Relaxed structures from a DFT study of Cl on C's site next to interstitial N in SiC (P63mc); 4H polytype

They can include metastable forms, forms that only their symmetry keeps from distorting, and reference structures, such as a clean host or a free molecule. Many lattices were held, and may come from another functional. Learned potentials proposed many of the starting structures, and made any amorphous part.

A supercell with the defect (47 C, 1 Cl, 1 N and 48 Si atoms), relaxed in r2SCAN:
97
Lattice="9.2337 5.3311 0 -9.2337 5.3311 0 0 5.3311 10.0772" pbc="T T T"
Si -4.615 2.668 0.005
Si 3.111 5.335 -0.001
Si 6.17 5.32 0.004
Si 1.57 7.949 0.042
Si -4.61 7.992 0.002
Si 1.593 2.739 0.069
Si -6.098 5.351 0.066
Si -1.592 7.924 0.053
C -1.535 2.626 1.845
C 0.02 10.648 1.826
C 1.546 2.688 1.934
C -6.13 5.326 1.939
C -3.103 5.329 1.862
C -0.002 5.339 1.932
C 3.104 5.336 1.89
C 6.16 5.331 1.887
C -4.621 7.992 1.896
C -1.595 7.995 1.906
C 1.594 7.994 1.896
C 4.629 7.991 1.899
Si -1.606 4.389 2.417
Si 0.002 7.201 2.427
Si 0.011 1.745 2.489
Si -4.616 4.429 2.537
Si 1.594 4.433 2.502
Si 4.632 4.435 2.526
Si -6.151 7.107 2.539
Si -3.097 7.098 2.533
Si 3.1 7.106 2.539
Si 6.163 7.1 2.518
Si -1.517 9.79 2.487
Si 1.539 9.78 2.51
C -1.621 4.394 4.263
C -0.002 7.207 4.272
C 1.544 4.453 4.396
Si -0.057 5.369 4.374
C -6.163 7.114 4.429
C -3.094 7.105 4.424
C 3.087 7.11 4.428
C 6.162 7.116 4.419
C -4.622 9.776 4.419
C -1.547 9.791 4.395
C 1.533 9.766 4.421
C 4.604 9.769 4.421
C -0.002 12.434 4.401
Si -3.106 5.331 5.017
Si -7.713 7.991 5.047
Si -1.559 8.025 5.004
Si 1.539 7.985 5.038
Si 7.712 8.003 5.031
Si -3.078 10.675 5.033
Si -0.004 10.659 5.037
Si 3.063 10.659 5.039
Si 3.081 5.351 5.058
Si -4.633 8.004 5.056
Si 4.624 8 5.052
Cl -0.472 5.593 6.364
C 1.515 7.932 6.949
C -4.64 8.011 6.941
C 4.627 8.007 6.936
C -1.6 8.087 6.919
C -0.004 10.649 6.931
C 3.047 10.629 6.923
C -6.082 10.671 6.926
C -3.066 10.705 6.918
C 6.044 10.669 6.923
C 1.567 13.262 6.925
C -1.496 13.38 6.944
Si -1.883 6.416 7.627
Si -6.182 8.906 7.586
Si -0.005 8.876 7.579
Si 3.072 8.871 7.568
Si 6.16 8.898 7.579
Si -3.124 8.954 7.558
Si 1.543 11.51 7.559
Si -4.581 11.569 7.559
Si -1.528 11.563 7.563
Si 4.534 11.558 7.561
Si 1.747 6.212 7.777
Si 0.11 14.042 7.774
N 0.719 4.917 8.147
C -1.53 6.206 9.414
C -3.076 8.874 9.449
C -6.157 8.899 9.479
C 0.017 8.884 9.474
C 3.113 8.918 9.461
C 6.159 8.878 9.464
C -1.549 11.506 9.46
C 1.568 11.516 9.462
C -4.578 11.552 9.451
C 4.63 11.561 9.454
C 1.723 6.37 9.638
C -0.038 13.977 9.636
Si -9.094 10.58 9.826
Si -1.52 7.974 10.058
Si -3.08 10.644 10.061
Si 0.011 10.659 10.074

A supercell with the defect (47 C, 1 Cl, 1 N and 48 Si atoms), relaxed in HSE06:
97
Lattice="9.2337 5.3311 0 -9.2337 5.3311 0 0 5.3311 10.0772" pbc="T T T"
Si -4.615 2.669 0.004
Si 6.17 5.32 0.004
Si 1.571 7.95 0.041
Si -4.611 7.992 0.002
Si 1.593 2.74 0.068
Si -6.098 5.35 0.065
Si -1.594 7.924 0.053
C -1.535 2.626 1.845
C 0.02 10.648 1.824
C 1.546 2.688 1.934
C -6.13 5.326 1.94
C -3.103 5.329 1.862
C -0.001 5.339 1.931
C 3.105 5.336 1.89
C 6.16 5.331 1.888
C -4.621 7.992 1.897
C -1.596 7.995 1.907
C 1.594 7.994 1.896
C 4.63 7.991 1.899
Si -1.606 4.39 2.415
Si 0.002 7.201 2.424
Si 0.011 1.745 2.489
Si -4.616 4.429 2.537
Si 1.594 4.434 2.501
Si 4.632 4.435 2.526
Si -6.151 7.107 2.539
Si -3.097 7.097 2.534
Si 3.1 7.106 2.539
Si 6.163 7.1 2.518
Si -1.516 9.79 2.487
Si 1.538 9.78 2.509
C -1.619 4.395 4.263
C -0.002 7.205 4.272
C 1.543 4.454 4.396
Si -0.057 5.369 4.378
C -6.163 7.114 4.429
C -3.095 7.105 4.425
C 3.088 7.11 4.428
C 6.163 7.116 4.419
C -4.622 9.776 4.419
C -1.546 9.79 4.396
C 1.533 9.765 4.421
C 4.606 9.769 4.422
C -0.002 12.433 4.401
Si -3.104 5.331 5.018
Si -7.713 7.991 5.045
Si -1.559 8.022 5.005
Si 1.539 7.984 5.038
Si 7.712 8.003 5.031
Si -3.078 10.674 5.032
Si -0.004 10.658 5.036
Si 3.063 10.659 5.037
Si 3.081 5.351 5.056
Si -4.633 8.004 5.057
Si 4.624 8 5.051
Cl -0.474 5.594 6.368
C 1.514 7.931 6.949
C -4.641 8.012 6.942
C 4.627 8.007 6.936
C -1.601 8.088 6.92
C -0.005 10.65 6.931
C 3.046 10.629 6.922
C -6.083 10.672 6.925
C -3.066 10.707 6.918
C 6.043 10.669 6.923
C 1.567 13.262 6.924
C -1.495 13.382 6.944
Si -1.887 6.418 7.631
Si -6.185 8.907 7.587
Si -0.005 8.876 7.579
Si 3.071 8.87 7.567
Si 6.16 8.898 7.579
Si -3.125 8.956 7.557
Si 1.542 11.51 7.559
Si -4.581 11.57 7.558
Si -1.528 11.564 7.563
Si 4.532 11.558 7.56
Si 1.747 6.212 7.779
Si 0.11 14.042 7.776
N 0.72 4.916 8.148
C -1.528 6.205 9.417
C -3.076 8.873 9.449
C -6.157 8.899 9.479
C 0.017 8.885 9.474
C 3.113 8.918 9.46
C 6.158 8.878 9.464
C -1.549 11.507 9.46
C 1.569 11.517 9.462
C -4.579 11.551 9.45
C 4.631 11.562 9.453
C 1.722 6.37 9.639
C -0.039 13.978 9.637
Si -9.092 10.579 9.826
Si -1.519 7.974 10.058
Si -3.08 10.644 10.06
Si 0.011 10.661 10.074
Si 3.112 10.667 10.076

A supercell with the defect (47 C, 1 Cl, 1 N and 48 Si atoms), relaxed in PBEsol:
97
Lattice="9.2337 5.3311 0 -9.2337 5.3311 0 0 5.3311 10.0772" pbc="T T T"
Si -4.614 2.669 0.005
Si 6.17 5.319 0.005
Si 1.574 7.95 0.038
Si -4.613 7.99 0.002
Si 1.592 2.746 0.069
Si -6.097 5.349 0.064
Si -1.601 7.921 0.054
C -1.534 2.623 1.845
C 0.02 10.647 1.818
C 1.544 2.687 1.936
C -6.13 5.325 1.94
C -3.104 5.331 1.861
C -0.001 5.34 1.936
C 3.107 5.337 1.889
C 6.16 5.33 1.889
C -4.622 7.991 1.896
C -1.6 7.996 1.908
C 1.598 7.995 1.895
C 4.631 7.991 1.898
Si -1.607 4.388 2.414
Si 0.003 7.205 2.421
Si 0.01 1.744 2.489
Si -4.614 4.428 2.539
Si 1.597 4.434 2.501
Si 4.633 4.434 2.526
Si -6.152 7.106 2.538
Si -3.099 7.096 2.537
Si 3.102 7.106 2.54
Si 6.163 7.099 2.52
Si -1.517 9.789 2.489
Si 1.539 9.779 2.51
C -1.621 4.392 4.265
C 0 7.209 4.273
C 1.548 4.452 4.397
Si -0.054 5.368 4.363
C -6.162 7.114 4.428
C -3.094 7.104 4.427
C 3.088 7.111 4.427
C 6.163 7.116 4.419
C -4.621 9.775 4.419
C -1.545 9.789 4.395
C 1.533 9.766 4.419
C 4.607 9.769 4.423
C -0.002 12.433 4.399
Si -3.099 5.331 5.023
Si -7.712 7.991 5.044
Si -1.557 8.02 5.008
Si 1.539 7.986 5.038
Si 7.711 8.002 5.032
Si -3.077 10.674 5.032
Si -0.004 10.658 5.037
Si 3.065 10.659 5.037
Si 3.083 5.351 5.055
Si -4.632 8.004 5.058
Si 4.625 8.001 5.052
Cl -0.468 5.591 6.369
C 1.514 7.936 6.946
C -4.644 8.013 6.942
C 4.626 8.007 6.935
C -1.598 8.089 6.92
C -0.006 10.65 6.93
C 3.046 10.628 6.921
C -6.083 10.674 6.922
C -3.066 10.706 6.917
C 6.043 10.666 6.924
C 1.565 13.261 6.921
C -1.5 13.379 6.942
Si -1.888 6.418 7.638
Si -6.191 8.911 7.587
Si -0.006 8.878 7.579
Si 3.071 8.871 7.566
Si 6.158 8.898 7.578
Si -3.128 8.955 7.558
Si 1.541 11.509 7.558
Si -4.582 11.57 7.558
Si -1.528 11.564 7.562
Si 4.531 11.56 7.56
Si 1.747 6.223 7.771
Si 0.1 14.035 7.768
N 0.725 4.913 8.152
C -1.523 6.201 9.424
C -3.075 8.87 9.449
C -4.579 11.55 9.448
C -6.157 8.9 9.478
C 0.017 8.887 9.475
C 3.113 8.919 9.458
C 6.156 8.878 9.463
C -1.549 11.506 9.459
C 1.57 11.517 9.46
C 4.634 11.562 9.453
C 1.72 6.371 9.639
C -0.041 13.978 9.639
Si -9.095 10.58 9.842
Si -1.519 7.974 10.057
Si -3.08 10.642 10.059
Si 0.012 10.663 10.076
Si 3.113 10.668 10.075

A supercell with the defect (47 C, 1 Cl, 1 N and 48 Si atoms), relaxed in RPBE:
97
Lattice="9.2337 5.3311 0 -9.2337 5.3311 0 0 5.3311 10.0772" pbc="T T T"
Si -4.614 2.669 0.005
Si 6.171 5.319 0.004
Si 1.573 7.949 0.039
Si -4.613 7.99 0.002
Si 1.592 2.747 0.07
Si -6.097 5.349 0.065
Si -1.601 7.92 0.054
C -1.533 2.623 1.844
C 0.02 10.647 1.818
C 1.544 2.688 1.937
C -6.131 5.325 1.941
C -3.105 5.331 1.861
C -0.002 5.34 1.936
C 3.106 5.338 1.889
C 6.16 5.331 1.888
C -4.623 7.992 1.896
C -1.6 7.996 1.909
C 1.598 7.995 1.896
C 4.631 7.991 1.898
Si -1.608 4.388 2.414
Si 0.003 7.205 2.421
Si 0.01 1.744 2.49
Si -4.615 4.428 2.539
Si 1.597 4.434 2.503
Si 4.633 4.434 2.526
Si -6.152 7.106 2.538
Si -3.099 7.096 2.537
Si 3.102 7.106 2.54
Si 6.163 7.099 2.52
Si -1.517 9.789 2.489
Si 1.539 9.779 2.511
C -1.623 4.391 4.264
C -0.001 7.211 4.272
C 1.548 4.452 4.398
Si -0.055 5.369 4.359
C -6.162 7.114 4.428
C -3.095 7.105 4.427
C 3.088 7.111 4.427
C 6.162 7.115 4.419
C -4.621 9.775 4.418
C -1.546 9.791 4.395
C 1.533 9.767 4.42
C 4.606 9.769 4.423
C -0.002 12.433 4.399
Si -3.101 5.331 5.021
Si -7.713 7.991 5.043
Si -1.558 8.021 5.007
Si 1.539 7.987 5.038
Si 7.711 8.001 5.032
Si -3.078 10.674 5.032
Si -0.004 10.659 5.037
Si 3.064 10.66 5.037
Si 3.082 5.351 5.055
Si -4.633 8.004 5.058
Si 4.624 8 5.051
Cl -0.465 5.59 6.368
C 1.514 7.936 6.947
C -4.644 8.013 6.942
C 4.626 8.007 6.935
C -1.598 8.09 6.92
C -0.005 10.65 6.931
C 3.046 10.628 6.921
C -6.082 10.674 6.921
C -3.065 10.706 6.917
C 6.043 10.666 6.923
C 1.565 13.26 6.92
C -1.5 13.379 6.942
Si -1.887 6.418 7.636
Si -6.191 8.911 7.587
Si -0.005 8.879 7.579
Si 3.071 8.871 7.566
Si 6.158 8.897 7.578
Si -3.127 8.955 7.558
Si 1.542 11.509 7.558
Si -4.582 11.57 7.557
Si -1.528 11.564 7.562
Si 4.532 11.56 7.561
Si 1.75 6.223 7.774
Si 0.101 14.033 7.771
N 0.73 4.91 8.154
C -1.522 6.201 9.423
C -3.075 8.87 9.449
C -4.579 11.55 9.448
C -6.157 8.9 9.479
C 0.017 8.886 9.475
C 3.113 8.919 9.458
C 6.157 8.878 9.463
C -1.549 11.505 9.459
C 1.57 11.516 9.461
C 4.634 11.563 9.453
C 1.72 6.373 9.642
C -0.043 13.977 9.641
Si -9.094 10.579 9.843
Si -1.519 7.973 10.057
Si -3.081 10.642 10.058
Si 0.012 10.663 10.075
Si 3.113 10.668 10.076
